Relaxed point defects in ScAl3N4 (I-42m)

Each is one defect in a periodic cell, named by the atoms that it adds and removes. Nearby atoms may have rearranged, and its site needn't be the most stable one. Unless it was free, the lattice is the bulk crystal's, which may come from another functional.

One interstitial Sc atom (Al30N40Sc11, charge +3), loosely relaxed in r2SCAN:
81
Lattice="4.5124 0 8.9249 -9.0249 4.5124 0 -4.5124 -9.0249 0" pbc="T T T"
N -5.699 -5.733 1.114
N -12.278 -3.356 1.144
N -7.864 -3.292 1.146
N -3.3 -3.286 1.137
N -10.22 -5.738 1.169
N -10.192 -1.216 1.154
N -5.773 -1.159 1.165
N -1.207 -1.212 1.187
N -7.832 1.228 1.183
N -3.297 1.211 1.17
Sc -4.506 -4.512 2.094
Al -4.486 -7.048 2.213
Al -11.237 -4.545 2.233
Al -7.051 -4.527 2.222
Al -1.966 -4.495 2.245
Al -9.027 -2.256 2.24
Al -4.532 -1.973 2.228
Al -6.818 0.034 2.243
Al -2.251 0.007 2.208
Al -4.549 2.213 2.218
Al -8.99 2.297 2.237
N -8.039 -5.614 3.296
N -3.423 -5.576 3.328
N -10.062 -3.465 3.287
N -5.602 -3.454 3.318
N -0.982 -3.417 3.338
N -7.998 -1.044 3.303
N -3.442 -0.985 3.294
N 1.074 -1.029 3.289
N -5.588 1.037 3.287
N -1.058 1.005 3.296
Sc -2.202 -6.812 4.53
Al -9.054 -4.544 4.477
Al 0.023 -4.502 4.524
Sc -6.819 -2.219 4.521
Sc -2.257 -2.222 4.473
Al -4.514 0.038 4.471
Al 0.019 -0.011 4.475
Sc -6.784 2.25 4.479
Sc -2.269 2.238 4.465
Al -4.527 -4.515 4.691
N -7.977 -3.512 5.622
N -5.53 -1.046 5.616
N -1.057 -1.019 5.628
N -3.467 1.065 5.642
N -3.458 -7.981 5.65
N -5.583 -5.601 5.682
N -1.028 -5.556 5.701
N 1.048 -3.466 5.718
N -3.455 -3.432 5.665
N -5.581 3.453 5.65
Al -4.515 -6.799 6.706
Al -6.789 -4.532 6.704
Al -2.288 -4.502 6.683
Al -9.006 -2.33 6.672
Al -4.512 -2.228 6.703
Al -0.015 -2.187 6.664
Al -6.695 -0.001 6.661
Al -2.265 0.017 6.685
Al 2.252 -0.016 6.696
Al -4.513 2.261 6.685
N -7.733 -1.286 7.647
N -1.194 -7.836 7.736
N -3.301 -5.723 7.728
N -5.712 -3.316 7.708
N -1.27 -3.231 7.673
N -3.31 -1.186 7.729
N -5.719 1.211 7.741
N -1.219 1.21 7.737
N -3.308 3.29 7.739
N 1.189 -1.197 7.754
Sc 0.037 -4.493 8.456
Al -2.278 -6.806 8.874
Sc -4.55 -4.532 8.878
Al -6.732 -2.279 8.901
Al -2.286 -2.231 8.908
Al 2.289 -2.214 8.885
Sc -4.482 0.026 8.893
Sc -0.023 0.032 8.9
Al -2.26 2.254 8.92
Sc -4.507 4.472 8.896

One interstitial Sc atom (Al30N40Sc11, charge +2, atomic moments summing to 0.7 μB), loosely relaxed in r2SCAN:
81
Lattice="4.5124 0 8.9249 -9.0249 4.5124 0 -4.5124 -9.0249 0" pbc="T T T"
N -5.736 -5.763 1.149
N -12.285 -3.354 1.149
N -10.226 -5.737 1.169
N -7.863 -3.293 1.155
N -3.27 -3.265 1.172
N -10.194 -1.212 1.162
N -5.764 -1.161 1.168
N -1.202 -1.212 1.175
N -7.826 1.226 1.187
N -3.305 1.206 1.164
Sc -4.509 -4.516 2.08
Al -4.509 -7.041 2.212
Al -11.243 -4.54 2.235
Al -7.042 -4.544 2.221
Al -1.973 -4.472 2.243
Al -9.027 -2.253 2.243
Al -4.513 -1.984 2.228
Al -6.81 0.026 2.245
Al -2.252 0.001 2.199
Al -4.551 2.212 2.215
Al -8.989 2.301 2.233
N -8.051 -5.616 3.297
N -3.42 -5.581 3.328
N -10.066 -3.462 3.287
N -5.605 -3.444 3.315
N -0.967 -3.41 3.342
N -7.994 -1.046 3.307
N -3.437 -0.979 3.301
N 1.076 -1.031 3.293
N -5.587 1.038 3.289
N -1.064 0.989 3.297
Sc -2.262 2.243 4.449
Sc -2.206 -6.799 4.527
Al -9.059 -4.542 4.475
Al 0.026 -4.503 4.529
Sc -6.81 -2.221 4.524
Sc -2.258 -2.23 4.473
Al -4.51 0.041 4.471
Al 0.015 -0.014 4.475
Sc -6.784 2.245 4.483
Al -4.527 -4.517 4.664
N -3.462 -7.98 5.645
N -7.978 -3.517 5.62
N -5.52 -1.041 5.618
N -1.059 -1.02 5.628
N -3.458 1.073 5.634
N -5.582 3.452 5.65
N -5.585 -5.598 5.671
N -1.025 -5.553 5.705
N 1.052 -3.465 5.718
N -3.464 -3.437 5.659
Al -4.523 -6.797 6.7
Al -6.783 -4.53 6.701
Al -2.289 -4.499 6.694
Al -9 -2.323 6.686
Al -4.51 -2.231 6.705
Al -0.021 -2.196 6.681
Al -6.696 0 6.677
Al -2.267 0.018 6.683
Al 2.249 -0.013 6.696
Al -4.506 2.264 6.683
N -7.699 -1.312 7.629
N -1.198 -7.845 7.729
N -3.318 -5.73 7.72
N -5.7 -3.326 7.714
N -1.302 -3.203 7.659
N -3.32 -1.174 7.734
N 1.192 -1.188 7.745
N -5.699 1.219 7.736
N -1.223 1.209 7.736
N -3.302 3.293 7.737
Sc 0.021 -4.505 8.45
Al -2.264 -6.79 8.868
Sc -4.54 -4.537 8.885
Al -6.733 -2.279 8.9
Al -2.287 -2.23 8.908
Al 2.268 -2.237 8.879
Sc -4.487 0.031 8.9
Sc -0.017 0.029 8.896
Al -2.261 2.254 8.92
Sc -4.51 4.474 8.892

One interstitial Al atom (Al31N40Sc10, charge +3), loosely relaxed in r2SCAN:
81
Lattice="4.5124 0 8.9249 -9.0249 4.5124 0 -4.5124 -9.0249 0" pbc="T T T"
Sc -4.514 0.052 0.002
Al -6.771 2.254 0
N -10.22 -5.732 1.173
N -5.596 -5.613 1.191
N -12.299 -3.351 1.151
N -3.412 -3.404 1.204
N -7.846 -3.287 1.157
N -1.25 -1.255 1.199
N -10.207 -1.225 1.161
N -5.752 -1.164 1.166
N -7.83 1.221 1.181
N -3.255 1.255 1.186
Al -4.481 -6.983 2.214
Al -11.253 -4.544 2.231
Al -6.986 -4.504 2.224
Al -4.509 -4.51 2.166
Al -2.034 -4.52 2.238
Al -9.027 -2.257 2.239
Al -4.538 -2.035 2.226
Al -6.801 0.033 2.24
Al -2.251 0.007 2.221
Al -4.531 2.242 2.228
Al -9.006 2.268 2.24
N -3.487 -5.526 3.25
N -5.536 -3.503 3.246
N -8.007 -5.583 3.294
N -10.078 -3.459 3.29
N -1.013 -3.449 3.32
N -7.979 -1.054 3.299
N -3.454 -1.007 3.282
N 1.059 -1.04 3.282
N -5.572 1.049 3.28
N -1.047 1.027 3.287
Sc -2.243 -6.781 4.48
Al -9.053 -4.531 4.476
Al 0.02 -4.515 4.506
Sc -6.785 -2.253 4.472
Sc -2.252 -2.225 4.47
Al -4.515 0.031 4.465
Al 0.022 -0.003 4.471
Sc -2.269 2.241 4.474
Sc -6.78 2.254 4.475
Al -4.523 -4.517 4.657
N -7.963 -3.501 5.612
N -5.544 -1.059 5.603
N -1.051 -1.013 5.625
N -3.473 1.058 5.649
N -3.444 -7.969 5.65
N -5.571 -5.593 5.68
N -1.046 -5.572 5.67
N 1.042 -3.464 5.693
N -3.458 -3.44 5.652
N -5.578 3.46 5.659
Al -4.497 -6.786 6.718
Al -6.787 -4.528 6.709
Al -2.279 -4.502 6.677
Al -9.005 -2.321 6.661
Al -4.515 -2.234 6.7
Al -0.013 -2.193 6.665
Al -6.719 -0.013 6.653
Al -2.258 0.016 6.692
Al 2.259 -0.006 6.711
Al -4.527 2.253 6.696
N -5.711 -3.316 7.716
N -1.262 -3.238 7.671
N -7.751 -1.278 7.656
N -3.312 -1.189 7.728
N -1.204 1.213 7.744
N -3.315 3.29 7.743
N -1.179 -7.819 7.764
N -3.277 -5.709 7.755
N 1.184 -1.204 7.775
N -5.745 1.193 7.756
Sc 0.021 -4.503 8.52
Al -2.23 -6.759 8.907
Sc -4.541 -4.52 8.896
Al -6.748 -2.282 8.899
Al 2.242 -2.263 8.912
Al -2.275 -2.228 8.904
Sc -4.491 0.013 8.903
Sc -4.523 4.453 8.921

One interstitial Al atom (Al31N40Sc10, charge +2, atomic moments summing to 0.5 μB), loosely relaxed in r2SCAN:
81
Lattice="4.5124 0 8.9249 -9.0249 4.5124 0 -4.5124 -9.0249 0" pbc="T T T"
Al -6.771 2.254 0.001
N -10.221 -5.734 1.177
N -5.629 -5.639 1.234
N -12.301 -3.353 1.154
N -3.385 -3.376 1.248
N -7.845 -3.285 1.168
N -1.252 -1.26 1.187
N -10.208 -1.223 1.171
N -5.748 -1.162 1.17
N -7.828 1.221 1.186
N -3.253 1.255 1.179
Al -4.51 -4.51 2.135
Al -4.494 -6.98 2.215
Al -11.255 -4.542 2.231
Al -6.981 -4.517 2.226
Al -2.042 -4.506 2.24
Al -9.027 -2.255 2.245
Al -4.524 -2.038 2.229
Al -6.797 0.032 2.242
Al -2.251 0.002 2.213
Al -4.528 2.236 2.224
Al -9.01 2.273 2.237
N -3.493 -5.528 3.239
N -5.534 -3.501 3.239
N -8.022 -5.583 3.295
N -10.079 -3.459 3.291
N -1.001 -3.447 3.323
N -7.976 -1.053 3.303
N -3.449 -0.999 3.29
N 1.061 -1.04 3.282
N -5.571 1.049 3.282
N -1.048 1.012 3.287
Sc -2.251 -6.774 4.474
Al -9.056 -4.529 4.479
Al 0.023 -4.514 4.51
Sc -6.778 -2.253 4.476
Sc -2.252 -2.234 4.471
Al -4.511 0.035 4.468
Al 0.018 -0.009 4.472
Sc -2.266 2.243 4.457
Sc -6.781 2.253 4.475
Al -4.523 -4.519 4.639
N -3.449 -7.969 5.646
N -7.965 -3.499 5.614
N -5.536 -1.054 5.608
N -1.05 -1.018 5.63
N -3.467 1.066 5.646
N -5.572 -5.592 5.67
N -1.049 -5.573 5.663
N 1.051 -3.464 5.69
N -3.463 -3.449 5.653
N -5.579 3.461 5.66
Al -4.506 -6.788 6.716
Al -6.782 -4.526 6.706
Al -2.277 -4.51 6.694
Al -9.01 -2.313 6.674
Al -4.514 -2.238 6.702
Al -0.009 -2.202 6.679
Al -6.718 -0.009 6.67
Al -2.26 0.014 6.69
Al 2.256 -0.002 6.711
Al -4.519 2.26 6.696
N -7.722 -1.304 7.637
N -5.703 -3.323 7.72
N -1.29 -3.213 7.655
N -3.319 -1.183 7.731
N -1.213 1.211 7.742
N -3.306 3.296 7.743
N -1.185 -7.829 7.761
N -3.298 -5.719 7.751
N 1.188 -1.194 7.768
N -5.724 1.203 7.751
Sc 0.017 -4.506 8.477
Al -2.208 -6.733 8.905
Sc -4.534 -4.522 8.902
Al -6.746 -2.282 8.901
Al 2.215 -2.29 8.908
Al -2.277 -2.227 8.908
Sc -4.498 0.015 8.907
Sc 0.005 0.054 8.921
Sc -4.53 4.455 8.917

N in place of one Sc atom (Al30N41Sc9, charge +2), loosely relaxed in r2SCAN:
80
Lattice="4.5124 0 8.9249 -9.0249 4.5124 0 -4.5124 -9.0249 0" pbc="T T T"
Al -6.738 -6.783 0.014
Sc -4.476 -4.467 0.024
Al -6.772 -2.258 0.004
Sc -9.092 -0.075 0.04
Al -6.811 2.259 0.103
N -8.877 4.34 0.149
N -12.596 -3.678 0.914
N -0.855 -0.951 0.911
N -10.228 -5.741 1.195
N -5.709 -5.708 1.164
N -7.832 -3.31 1.175
N -3.196 -3.197 1.174
N -10.373 -1.332 1.179
N -5.703 -1.197 1.168
N -7.845 1.163 1.186
N -3.303 1.209 1.165
Al -4.606 -6.81 2.199
Al -11.308 -4.627 2.239
Al -6.763 -4.498 2.222
Al -2.281 -4.522 2.22
Al -9.078 -2.306 2.22
Al -4.469 -2.209 2.22
Al -6.772 -0.032 2.236
Al -2.205 0.099 2.203
Al -8.952 2.236 2.243
Al -4.504 2.241 2.245
N -3.51 -5.615 3.227
N -10.161 -3.505 3.249
N -1.055 -3.441 3.234
N -7.976 -5.552 3.274
N -5.531 -3.444 3.254
N -8.02 -1.075 3.252
N 1.024 -1.069 3.321
N -3.375 -0.998 3.25
N -5.568 1.036 3.283
N -1.042 1.056 3.317
Al -9.053 -4.522 4.448
Al -0.015 -4.524 4.449
Sc -6.779 -2.26 4.434
Sc -2.298 -6.782 4.462
Al -4.536 -4.519 4.458
Sc -2.25 -2.25 4.475
Al -4.493 0.022 4.468
Al -0.014 -0.001 4.51
Sc -6.769 2.235 4.492
Sc -2.287 2.277 4.487
N -1.062 -5.583 5.626
N -8.004 -3.468 5.628
N -3.461 -3.488 5.634
N 1.033 -3.476 5.646
N -5.552 -1.06 5.62
N -3.482 -7.965 5.69
N -5.638 -5.529 5.697
N -1.079 -1.025 5.688
N -3.503 1.125 5.708
N -5.569 3.474 5.662
Al -0.009 -6.781 6.696
Al -4.546 -6.743 6.714
Al -2.242 -4.525 6.695
Al -6.821 -4.425 6.727
Al -4.508 -2.268 6.684
Al -0.014 -2.256 6.706
Al -6.78 -0.027 6.681
Al -2.308 0.028 6.727
Al 2.263 0.001 6.722
Al -4.611 2.284 6.751
N -3.277 -5.752 7.744
N -5.716 -3.319 7.744
N -7.847 -1.216 7.742
N 1.2 -1.188 7.749
N -1.177 -7.848 7.78
N -1.202 -3.316 7.759
N -3.333 -1.208 7.763
N -5.727 1.172 7.756
N -1.31 1.303 7.761
N -3.58 3.556 8.114
Al -6.847 -2.342 8.843
Al 2.314 -2.196 8.845
Sc -4.499 -4.536 8.923
Sc -0.036 0.037 8.896

N in place of one Sc atom (Al30N41Sc9, charge +4), loosely relaxed in r2SCAN:
80
Lattice="4.5124 0 8.9249 -9.0249 4.5124 0 -4.5124 -9.0249 0" pbc="T T T"
Sc -9.076 -0.065 0.048
Sc -4.548 0.011 0.013
Sc -4.483 -4.474 0.065
Al -6.736 2.227 0.088
Al -6.728 -6.802 0.239
N -8.724 4.199 0.301
N -12.632 -3.722 0.883
N -0.806 -0.91 0.873
N -10.158 -5.71 1.139
N -7.857 -3.384 1.125
N -3.214 -3.191 1.182
N -10.372 -1.331 1.174
N -5.711 -1.23 1.171
N -7.797 1.177 1.164
N -3.323 1.193 1.24
N -5.709 -5.702 1.25
Al -2.275 -4.521 2.209
Al -9.073 -2.324 2.191
Al -4.492 -2.223 2.242
Al -6.753 -0.04 2.228
Al -8.9 2.195 2.249
Al -4.616 -6.787 2.295
Al -11.213 -4.638 2.261
Al -6.79 -4.489 2.276
Al -2.261 0.085 2.291
Al -4.51 2.263 2.289
N -1.041 -3.421 3.188
N -7.995 -1.087 3.207
N -3.5 -5.599 3.254
N -7.993 -5.541 3.339
N -10.133 -3.499 3.266
N -5.554 -3.445 3.297
N 1.057 -1.072 3.266
N -3.414 -1.018 3.288
N -5.579 1.055 3.297
N -1.084 1.052 3.32
Al -0.056 -0.051 4.437
Al -8.988 0.03 4.364
Sc -2.284 -6.775 4.456
Al -9.061 -4.496 4.511
Al -4.543 -4.519 4.493
Sc -6.803 -2.251 4.462
Sc -2.265 -2.286 4.464
Al -4.52 0.022 4.495
Sc -6.749 2.274 4.517
Sc -2.297 2.284 4.536
N -3.564 -8.012 5.545
N -1.01 -5.492 5.494
N 1.057 -3.456 5.626
N -5.563 -1.072 5.647
N -3.46 -3.522 5.692
N -8.047 -3.436 5.717
N -1.099 -1.064 5.655
N -3.522 1.133 5.733
N -5.622 -5.531 5.766
N -5.589 3.54 5.751
Al -4.56 -6.868 6.616
Al -0.065 -6.64 6.633
Al -2.123 -4.503 6.601
Al -4.498 -2.261 6.703
Al -0.015 -2.258 6.691
Al -6.789 -0.023 6.688
Al -2.311 0.003 6.719
Al 2.123 0.065 6.653
Al -6.811 -4.395 6.757
Al -4.642 2.278 6.774
N -1.733 -7.292 7.48
N -2.945 -6.087 7.523
N 1.192 -1.158 7.749
N -1.264 1.26 7.749
N -5.683 -3.333 7.783
N -1.185 -3.34 7.76
N -7.879 -1.218 7.758
N -3.325 -1.211 7.774
N -5.746 1.167 7.769
N -3.571 3.562 8.16
Sc -4.401 -4.614 8.789
Al -6.819 -2.325 8.832
Al 2.279 -2.219 8.829
Al -2.26 -2.278 8.922

N in place of one Sc atom (Al30N41Sc9, charge -2), loosely relaxed in r2SCAN:
80
Lattice="4.5124 0 8.9249 -9.0249 4.5124 0 -4.5124 -9.0249 0" pbc="T T T"
Sc -9.057 -4.527 0.006
Sc -4.505 -4.533 0.024
Al -11.343 -2.325 0.008
Al -6.774 -2.273 0.004
N -0.627 0.109 0.633
N -10.248 -5.74 1.191
N -5.73 -5.724 1.184
N -7.823 -3.316 1.183
N -3.264 -3.269 1.166
N -10.242 -1.224 1.163
N -5.723 -1.214 1.17
N -1.191 -1.139 1.205
N -7.807 1.196 1.159
N -3.354 1.234 1.178
N -3.269 -7.802 1.284
Al -4.555 -6.848 2.199
Al -11.314 -4.531 2.215
Al -6.769 -4.53 2.23
Al -2.253 -4.522 2.217
Al -9.045 -2.274 2.224
Al -4.498 -2.238 2.218
Al -6.773 -0.004 2.216
Al -2.221 0.11 2.2
Al -8.979 2.266 2.197
Al -4.531 2.256 2.235
N -1.034 -3.445 3.238
N -7.976 -5.569 3.289
N -3.466 -5.551 3.261
N -10.07 -3.483 3.285
N -5.551 -3.456 3.261
N -7.985 -1.052 3.262
N 1.03 -1.061 3.295
N -3.465 -1.022 3.254
N -5.581 1.038 3.285
N -1.09 1.08 3.37
Al -4.497 -4.509 4.447
Al -0.011 -4.513 4.442
Sc -6.782 -2.269 4.449
Sc -2.258 -2.238 4.418
Sc -2.28 -6.788 4.451
Al -9.028 -4.517 4.469
Al -4.517 -0.012 4.456
Al -0.022 -0.001 4.472
Sc -6.78 2.249 4.469
Sc -2.283 2.283 4.552
N -3.486 -7.995 5.627
N -5.521 -5.528 5.639
N -1.055 -5.55 5.61
N -7.971 -3.462 5.624
N 1.04 -3.48 5.643
N -3.445 -3.442 5.627
N -5.577 -1.066 5.636
N -1.058 -1.077 5.646
N -3.489 0.998 5.647
N -5.569 3.444 5.62
Al -4.5 -6.762 6.691
Al -0.025 -6.816 6.712
Al -6.812 -4.53 6.734
Al -2.257 -4.524 6.69
Al -4.522 -2.269 6.692
Al -0.003 -2.271 6.697
Al -6.782 -0.021 6.696
Al -2.263 -0.011 6.697
Al 2.28 0.002 6.693
Al -4.494 2.291 6.725
N -1.325 -7.743 7.614
N -3.23 3.22 7.636
N -5.725 -3.303 7.743
N -7.835 -1.222 7.746
N 1.212 -1.216 7.733
N -5.727 1.196 7.73
N -1.183 1.179 7.733
N -3.321 -5.695 7.756
N -1.197 -3.322 7.76
N -3.31 -1.225 7.753
Al -2.212 -6.831 8.921
Al 2.292 -2.232 8.886
Sc -4.527 -0.004 8.916
Sc 0.006 0.003 8.918
Al -2.288 2.288 8.877

N in place of one Sc atom (Al30N41Sc9, charge -4), loosely relaxed in r2SCAN:
80
Lattice="4.5124 0 8.9249 -9.0249 4.5124 0 -4.5124 -9.0249 0" pbc="T T T"
Al -11.291 -2.295 0.02
Sc -4.334 -0.022 0.017
N -1.849 -0.82 0.851
N -3.379 -3.364 1.097
N -10.156 -1.185 1.134
N -5.689 -1.186 1.122
N -10.251 -5.665 1.181
N -5.729 -5.696 1.166
N -7.784 -3.287 1.152
N -7.703 1.167 1.18
N -3.417 1.426 1.202
N -3.231 -7.737 1.259
N -1.397 -1.734 1.923
Al -4.499 -6.788 2.164
Al -11.32 -4.473 2.19
Al -6.751 -4.499 2.217
Al -2.205 -4.491 2.179
Al -8.982 -2.241 2.218
Al -4.504 -2.232 2.167
Al -6.688 -0.012 2.238
Al -2.389 0.169 2.223
Al -8.847 2.108 2.345
Al -4.575 2.362 2.263
N -3.45 -5.519 3.245
N -3.622 -0.941 3.249
N -7.963 -5.505 3.306
N -0.925 -3.681 3.346
N -10.023 -3.434 3.278
N -5.548 -3.444 3.251
N -7.867 -1.105 3.293
N 1.143 -1.064 3.334
N -5.592 1.122 3.331
N -1.091 1.109 3.276
Sc -2.177 -2.179 4.103
Sc -2.255 -6.749 4.417
Al -4.468 -4.477 4.422
Al -0.014 0.013 4.388
Sc -6.77 -6.714 4.505
Al -9.006 -4.466 4.482
Sc -6.712 -2.289 4.506
Al -8.962 -0.116 4.52
Al -4.538 0.047 4.499
Sc -6.757 2.282 4.585
N -3.407 -3.383 5.532
N -1.097 -1.057 5.516
N -3.481 -7.96 5.564
N -5.514 -5.509 5.618
N -1.034 -5.604 5.665
N -7.95 -3.456 5.666
N 1.047 -3.528 5.668
N -5.552 -1.025 5.671
N -3.462 1.067 5.654
N -5.51 3.506 5.651
Al -2.268 -4.483 6.613
Al -0.077 -2.267 6.587
Al -4.485 -6.758 6.664
Al -4.449 -2.237 6.656
Al -6.764 -0.019 6.725
Al -2.216 0.006 6.658
Al 2.284 0.04 6.694
Al -0.036 -6.854 6.767
Al -6.781 -4.519 6.753
Al -4.47 2.349 6.764
N 1.133 -1.24 7.529
N -1.332 -7.746 7.681
N -3.325 -5.648 7.699
N -5.667 -3.278 7.721
N -1.241 -3.289 7.688
N -7.8 -1.236 7.746
N -3.282 -1.173 7.73
N -5.727 1.237 7.73
N -1.117 1.165 7.735
N -3.189 3.241 7.694
Al 2.156 -2.23 8.811
Al -2.254 -6.76 8.897
Sc -4.513 -4.5 8.919
Sc -0.045 -4.548 8.852
Al -2.237 -2.228 8.889
Sc -4.485 0.067 8.909
Al -2.22 2.28 8.896

N in place of one Sc atom (Al30N41Sc9, charge +3, atomic moments summing to 0.7 μB), loosely relaxed in r2SCAN:
80
Lattice="4.5124 0 8.9249 -9.0249 4.5124 0 -4.5124 -9.0249 0" pbc="T T T"
Al -6.786 -6.737 0.019
Sc -9.017 -4.516 -0.001
Sc -4.487 -4.467 0.029
Al -6.77 -2.262 0.007
Sc -9.085 -0.089 0.05
Al -6.759 2.214 0.117
N -8.719 4.188 0.302
N -12.619 -3.727 0.895
N -0.804 -0.935 0.896
N -10.221 -5.74 1.199
N -5.719 -5.713 1.165
N -7.832 -3.309 1.182
N -3.196 -3.199 1.17
N -10.379 -1.342 1.184
N -5.698 -1.201 1.166
N -7.834 1.159 1.184
N -3.302 1.208 1.16
Al -4.638 -6.788 2.236
Al -6.768 -4.494 2.23
Al -2.284 -4.526 2.218
Al -9.074 -2.305 2.228
Al -4.469 -2.211 2.219
Al -6.759 -0.042 2.238
Al -2.23 0.117 2.233
Al -11.253 -4.65 2.294
Al -8.922 2.188 2.282
Al -4.495 2.239 2.254
N -3.514 -5.613 3.226
N -5.53 -3.443 3.249
N -1.055 -3.446 3.229
N -8.014 -1.072 3.248
N -3.38 -0.998 3.25
N -7.977 -5.552 3.284
N -10.149 -3.503 3.273
N 1.028 -1.071 3.321
N -5.565 1.039 3.285
N -1.056 1.055 3.321
Sc -6.773 -2.258 4.426
Al -9.033 -0.006 4.437
Sc -2.303 -6.771 4.467
Al -9.042 -4.521 4.468
Al -4.539 -4.511 4.456
Sc -2.254 -2.253 4.468
Al -4.495 0.018 4.47
Al -0.029 -0.003 4.503
Sc -6.759 2.226 4.504
Sc -2.292 2.28 4.502
N -1.074 -5.543 5.599
N -8.005 -3.456 5.643
N -3.466 -3.478 5.625
N 1.039 -3.479 5.644
N -5.555 -1.061 5.618
N -3.514 -7.959 5.663
N -5.642 -5.521 5.696
N -1.08 -1.037 5.682
N -3.502 1.117 5.714
N -5.561 3.471 5.681
Al -0.012 -6.722 6.645
Al -4.553 -6.737 6.706
Al -2.252 -4.507 6.687
Al -6.788 -4.395 6.709
Al -4.501 -2.26 6.675
Al -0.018 -2.265 6.7
Al -6.78 -0.036 6.677
Al -2.305 0.014 6.727
Al 2.214 -0.002 6.671
Al -4.624 2.248 6.747
N -1.346 -7.678 7.606
N -3.305 -5.722 7.733
N -5.707 -3.304 7.741
N -7.859 -1.218 7.745
N 1.21 -1.192 7.742
N -1.203 -3.317 7.759
N -3.331 -1.211 7.767
N -5.725 1.149 7.761
N -1.295 1.287 7.755
N -3.573 3.555 8.151
Al -6.828 -2.327 8.826
Al 2.301 -2.231 8.825
Sc -0.028 0.023 8.894

N in place of one Sc atom (Al30N41Sc9, charge -1, atomic moments summing to 0.7 μB), loosely relaxed in r2SCAN:
80
Lattice="4.5124 0 8.9249 -9.0249 4.5124 0 -4.5124 -9.0249 0" pbc="T T T"
Sc -9.052 -4.521 0.003
Sc -4.507 -4.53 0.016
N -0.702 0.027 0.7
N -1.146 -1.127 1.148
N -10.248 -5.736 1.187
N -5.725 -5.729 1.18
N -7.819 -3.313 1.178
N -3.256 -3.263 1.163
N -10.241 -1.223 1.163
N -5.716 -1.214 1.166
N -7.806 1.187 1.161
N -3.342 1.231 1.177
N -3.27 -7.795 1.272
Al -4.528 -6.808 2.214
Al -11.308 -4.525 2.211
Al -6.77 -4.526 2.226
Al -2.248 -4.523 2.214
Al -9.04 -2.272 2.223
Al -4.502 -2.243 2.213
Al -6.763 -0.014 2.221
Al -8.933 2.215 2.241
Al -4.533 2.267 2.233
Al -2.294 0.13 2.27
N -1.035 -3.443 3.242
N -7.975 -5.566 3.286
N -3.463 -5.543 3.265
N -10.071 -3.478 3.28
N -5.548 -3.456 3.257
N -7.982 -1.053 3.266
N 1.031 -1.063 3.286
N -3.449 -1.03 3.254
N -5.57 1.038 3.281
N -1.079 1.073 3.34
Sc -2.257 -2.251 4.443
Sc -2.27 -6.781 4.451
Sc -6.789 -6.736 4.534
Al -9.03 -4.514 4.464
Al -4.506 -4.508 4.453
Sc -6.781 -2.276 4.452
Al -9.029 -0.008 4.451
Al -4.519 -0.006 4.464
Al -0.017 -0.002 4.47
Sc -6.765 2.252 4.473
N -3.482 -7.988 5.624
N -1.056 -5.553 5.618
N -5.536 -5.533 5.643
N -7.977 -3.465 5.628
N -3.451 -3.45 5.63
N 1.046 -3.475 5.638
N -5.571 -1.068 5.633
N -1.055 -1.072 5.643
N -3.48 1.014 5.641
N -5.567 3.452 5.623
Al -4.508 -6.762 6.687
Al -0.019 -6.819 6.714
Al -6.827 -4.529 6.743
Al -2.259 -4.523 6.689
Al -4.523 -2.274 6.693
Al -0.005 -2.271 6.691
Al -6.781 -0.026 6.685
Al -2.262 -0.005 6.692
Al 2.279 0.007 6.689
Al -4.491 2.299 6.725
N -1.31 -7.759 7.644
N -5.728 -3.305 7.744
N -7.834 -1.217 7.743
N -3.307 -1.224 7.743
N 1.208 -1.21 7.729
N -5.72 1.191 7.723
N -1.193 1.189 7.732
N -3.266 3.249 7.682
N -3.319 -5.701 7.75
N -1.196 -3.322 7.754
Al 2.247 -2.279 8.831
Al -2.235 -6.798 8.907
Al -6.825 -2.314 8.923
Al -2.26 -2.271 8.922
Sc -4.521 -0.017 8.91
Sc -0.004 0.009 8.911
Al -2.291 2.29 8.882

N in place of one Sc atom (Al30N41Sc9, charge -3, atomic moments summing to 0.7 μB), loosely relaxed in r2SCAN:
80
Lattice="4.5124 0 8.9249 -9.0249 4.5124 0 -4.5124 -9.0249 0" pbc="T T T"
Sc -9.047 -4.495 0.021
Al -11.322 -2.277 0.031
N -1.787 -0.812 0.95
N -0.85 -1.803 0.993
N -3.313 -3.318 1.115
N -10.186 -1.15 1.141
N -5.646 -1.21 1.15
N -10.262 -5.68 1.205
N -5.725 -5.694 1.183
N -7.794 -3.278 1.17
N -7.658 1.131 1.198
N -3.395 1.367 1.209
N -3.254 -7.725 1.275
Al -4.501 -6.775 2.193
Al -11.342 -4.468 2.194
Al -6.756 -4.496 2.224
Al -2.239 -4.486 2.186
Al -4.466 -2.254 2.193
Al -9.014 -2.228 2.205
Al -6.678 -0.035 2.236
Al -2.371 0.228 2.292
Al -8.803 2.136 2.301
Al -4.566 2.336 2.263
N -7.963 -5.515 3.301
N -3.452 -5.497 3.272
N -1.009 -3.488 3.284
N -10.04 -3.436 3.271
N -5.54 -3.439 3.264
N -7.935 -1.062 3.275
N 1.08 -1.056 3.341
N -3.479 -1.01 3.28
N -5.556 1.074 3.335
N -1.078 1.118 3.333
Sc -2.273 -6.765 4.423
Sc -2.257 -2.247 4.399
Sc -6.779 -6.696 4.545
Al -9.014 -4.464 4.468
Al -4.491 -4.481 4.458
Sc -6.769 -2.286 4.47
Al -9.031 -0.047 4.451
Al -4.509 0.006 4.495
Al -0.02 0.017 4.454
Sc -6.753 2.264 4.562
N -3.483 -7.959 5.601
N -1.069 -5.568 5.626
N 1.004 -3.513 5.613
N -3.452 -3.412 5.635
N -5.567 -1.075 5.625
N -1.093 -1.055 5.595
N -3.451 1.035 5.641
N -5.524 3.507 5.621
N -5.516 -5.505 5.652
N -7.965 -3.452 5.663
Al -0.047 -2.277 6.624
Al -4.488 -6.751 6.694
Al -2.272 -4.508 6.676
Al -4.51 -2.231 6.717
Al -6.806 -0.046 6.65
Al -2.239 0.016 6.705
Al 2.296 0.039 6.692
Al -4.484 2.322 6.714
Al -0.05 -6.833 6.751
Al -6.808 -4.517 6.768
N 1.172 -1.249 7.554
N -5.768 1.191 7.562
N -1.322 -7.748 7.685
N -3.329 -5.662 7.749
N -1.231 -3.29 7.721
N -7.831 -1.22 7.735
N -3.202 3.201 7.665
N -5.71 -3.279 7.76
N -3.324 -1.151 7.773
N -1.119 1.165 7.756
Al 2.237 -2.262 8.766
Al -2.24 -6.768 8.911
Sc -0.02 -4.526 8.894
Al -2.25 -2.216 8.913
Sc 0.156 -0.028 8.915
Sc -4.549 0.163 8.917
Al -2.233 2.274 8.907
